Relaxed structures from a DFT study of chain-C6 adsorbed on Al-terminated Al3Ti(110)

They can include metastable forms and reference structures, such as a clean host or a free molecule. Learned potentials proposed many of the starting structures, and made any amorphous part.

A slab (Al66C6Ti18), relaxed in rev-vdW-DF2 with the first 48 atoms held:
90
Lattice="10.842 0 0 -2.7105 12.9145 0 0 0 22.5" pbc="T T F"
Al 1.355 2.152 6
Al 4.066 2.152 6
Al 6.776 2.152 6
Al 9.487 2.152 6
Al -1.355 6.457 6
Al 1.355 6.457 6
Al 4.066 6.457 6
Al 6.776 6.457 6
Al -1.355 10.762 6
Al 1.355 10.762 6
Al 4.066 10.762 6
Al 6.776 10.762 6
Al 0 0 7.355
Ti 2.711 0 7.355
Al 5.421 0 7.355
Ti 8.132 0 7.355
Ti 0 4.305 7.355
Al 2.71 4.305 7.355
Ti 5.421 4.305 7.355
Al 8.132 4.305 7.355
Al 0 8.61 7.355
Ti 2.711 8.61 7.355
Al 5.421 8.61 7.355
Ti 8.131 8.61 7.355
Al 1.355 2.152 8.71
Al 4.066 2.152 8.71
Al 6.776 2.152 8.71
Al 9.487 2.152 8.71
Al -1.355 6.457 8.71
Al 1.355 6.457 8.71
Al 4.066 6.457 8.71
Al 6.776 6.457 8.71
Al -1.355 10.762 8.71
Al 1.355 10.762 8.71
Al 4.066 10.762 8.71
Al 6.776 10.762 8.71
Ti 0 0 10.066
Al 2.711 0 10.066
Ti 5.421 0 10.066
Al 8.132 0 10.066
Al 0 4.305 10.066
Ti 2.71 4.305 10.066
Al 5.421 4.305 10.066
Ti 8.132 4.305 10.066
Ti 0 8.61 10.066
Al 2.711 8.61 10.066
Ti 5.421 8.61 10.066
Al 8.131 8.61 10.066
Al 1.357 2.146 11.429
Al 9.485 2.143 11.431
Al 4.053 2.173 11.43
Al 6.788 2.173 11.43
Al -1.351 6.46 11.399
Al 1.353 6.466 11.401
Al 4.059 6.465 11.394
Al 6.78 6.459 11.393
Al 1.349 10.739 11.448
Al 4.071 10.74 11.448
Al -1.358 10.753 11.405
Al 6.777 10.754 11.406
Al 5.42 0.043 12.637
Ti 8.133 8.579 12.749
Ti -0.002 4.301 12.785
Ti 5.42 4.351 12.754
Ti 2.708 8.599 12.788
Ti 2.755 0.016 12.897
Ti 8.087 0.017 12.896
Al 2.677 4.379 12.877
Al 8.162 4.377 12.875
Al -0.024 8.518 12.91
Al 5.444 8.535 12.898
Al 8.13 12.845 12.891
Al 1.294 2.231 14.11
Al 9.544 2.231 14.11
Al 4.116 2.543 14.148
Al 9.487 6.441 14.073
Al 1.348 6.454 14.072
Al 4.063 6.48 14.065
Al 6.783 6.468 14.065
Al -1.383 10.651 14.055
Al 6.803 10.656 14.06
Al 6.723 2.545 14.152
Al 1.286 10.511 14.203
Al 4.132 10.512 14.208
C 1.96 12.372 14.642
C 3.456 12.372 14.643
C 3.831 0.525 14.928
C 7.002 0.531 14.924
C 2.703 1.194 14.922
C 8.137 1.192 14.918

A slab (Al66C6Ti18), relaxed in rev-vdW-DF2 with the first 48 atoms held:
90
Lattice="10.842 0 0 -2.7105 12.9145 0 0 0 22.5" pbc="T T F"
Al 1.355 2.152 6
Al 4.066 2.152 6
Al 6.776 2.152 6
Al 9.487 2.152 6
Al -1.355 6.457 6
Al 1.355 6.457 6
Al 4.066 6.457 6
Al 6.776 6.457 6
Al -1.355 10.762 6
Al 1.355 10.762 6
Al 4.066 10.762 6
Al 6.776 10.762 6
Al 0 0 7.355
Ti 2.711 0 7.355
Al 5.421 0 7.355
Ti 8.132 0 7.355
Ti 0 4.305 7.355
Al 2.71 4.305 7.355
Ti 5.421 4.305 7.355
Al 8.132 4.305 7.355
Al 0 8.61 7.355
Ti 2.711 8.61 7.355
Al 5.421 8.61 7.355
Ti 8.131 8.61 7.355
Al 1.355 2.152 8.71
Al 4.066 2.152 8.71
Al 6.776 2.152 8.71
Al 9.487 2.152 8.71
Al -1.355 6.457 8.71
Al 1.355 6.457 8.71
Al 4.066 6.457 8.71
Al 6.776 6.457 8.71
Al -1.355 10.762 8.71
Al 1.355 10.762 8.71
Al 4.066 10.762 8.71
Al 6.776 10.762 8.71
Ti 0 0 10.066
Al 2.711 0 10.066
Ti 5.421 0 10.066
Al 8.132 0 10.066
Al 0 4.305 10.066
Ti 2.71 4.305 10.066
Al 5.421 4.305 10.066
Ti 8.132 4.305 10.066
Ti 0 8.61 10.066
Al 2.711 8.61 10.066
Ti 5.421 8.61 10.066
Al 8.131 8.61 10.066
Al 1.326 2.122 11.432
Al 9.467 2.149 11.4
Al 6.764 2.152 11.436
Al -1.342 6.457 11.436
Al 4.096 6.487 11.432
Al 6.796 6.46 11.4
Al -1.363 10.768 11.394
Al 1.355 10.762 11.396
Al 4.074 10.756 11.394
Al 6.776 10.762 11.406
Al 4.063 2.127 11.459
Al 1.359 6.482 11.46
Al 2.711 4.303 12.579
Ti 2.708 8.63 12.783
Ti 8.1 8.622 12.766
Al -0.067 8.715 12.836
Al 2.779 12.809 12.836
Ti 0.003 12.894 12.783
Ti 5.453 12.903 12.766
Ti 5.369 4.253 12.897
Al 8.132 4.305 12.911
Ti 0.053 4.358 12.898
Al 5.421 8.671 12.942
Al 8.132 12.854 12.942
Al 9.584 2.105 14.041
Al 6.68 6.505 14.041
Al 6.978 1.991 14.134
Al 9.286 6.62 14.134
Al -1.371 10.762 14.074
Al 1.356 10.762 14.069
Al 4.082 10.763 14.074
Al 6.777 10.762 14.07
Al 4.083 1.603 14.234
Al 1.413 2.077 14.178
Al 4.01 6.534 14.177
Al 1.34 7.007 14.234
C 1.989 4.033 14.604
C 3.433 4.579 14.604
C 5.513 2.961 14.932
C 4.467 3.728 14.927
C 0.956 4.885 14.927
C -0.09 5.65 14.932

A slab (Al66C6Ti18), relaxed in rev-vdW-DF2 with the first 48 atoms held:
90
Lattice="10.842 0 0 -2.7105 12.9145 0 0 0 22.5" pbc="T T F"
Al 1.355 2.152 6
Al 4.066 2.152 6
Al 6.776 2.152 6
Al 9.487 2.152 6
Al -1.355 6.457 6
Al 1.355 6.457 6
Al 4.066 6.457 6
Al 6.776 6.457 6
Al -1.355 10.762 6
Al 1.355 10.762 6
Al 4.066 10.762 6
Al 6.776 10.762 6
Al 0 0 7.355
Ti 2.711 0 7.355
Al 5.421 0 7.355
Ti 8.132 0 7.355
Ti 0 4.305 7.355
Al 2.71 4.305 7.355
Ti 5.421 4.305 7.355
Al 8.132 4.305 7.355
Al 0 8.61 7.355
Ti 2.711 8.61 7.355
Al 5.421 8.61 7.355
Ti 8.131 8.61 7.355
Al 1.355 2.152 8.71
Al 4.066 2.152 8.71
Al 6.776 2.152 8.71
Al 9.487 2.152 8.71
Al -1.355 6.457 8.71
Al 1.355 6.457 8.71
Al 4.066 6.457 8.71
Al 6.776 6.457 8.71
Al -1.355 10.762 8.71
Al 1.355 10.762 8.71
Al 4.066 10.762 8.71
Al 6.776 10.762 8.71
Ti 0 0 10.066
Al 2.711 0 10.066
Ti 5.421 0 10.066
Al 8.132 0 10.066
Al 0 4.305 10.066
Ti 2.71 4.305 10.066
Al 5.421 4.305 10.066
Ti 8.132 4.305 10.066
Ti 0 8.61 10.066
Al 2.711 8.61 10.066
Ti 5.421 8.61 10.066
Al 8.131 8.61 10.066
Al 4.066 2.132 11.403
Al 1.358 2.188 11.421
Al 6.782 2.186 11.403
Al 1.336 6.465 11.401
Al 4.062 6.466 11.406
Al 6.767 6.47 11.401
Al 9.477 6.46 11.4
Al -1.343 10.7 11.38
Al 1.345 10.742 11.372
Al 6.738 10.707 11.444
Al 9.48 2.164 11.472
Al 4.05 10.764 11.475
Al 8.054 12.714 12.611
Ti 8.094 0.019 12.786
Ti -0.011 4.315 12.779
Ti 5.395 4.311 12.783
Ti 2.693 8.608 12.781
Ti 8.14 8.624 12.798
Ti -0.077 12.886 12.811
Al 5.285 0.024 12.871
Al 2.696 4.433 12.906
Al 8.11 4.401 12.905
Al 0.003 8.556 12.943
Al 5.418 8.621 12.964
Al 1.308 10.688 14.008
Al 3.979 2.317 14.06
Al 1.34 6.458 14.078
Al 4.069 6.485 14.077
Al 6.764 6.482 14.068
Al 9.473 6.469 14.069
Al -1.303 10.711 14.091
Al 1.355 2.223 14.157
Al 6.656 2.374 14.168
C -1.559 12.91 14.233
C 6.664 0.436 14.328
Al 9.447 2.468 14.295
Al 3.925 10.461 14.309
Al 6.875 10.562 14.266
C 0.108 0.682 14.812
C 4.672 12.236 14.815
C 9.549 0.594 14.93
C 6.109 12.275 14.942
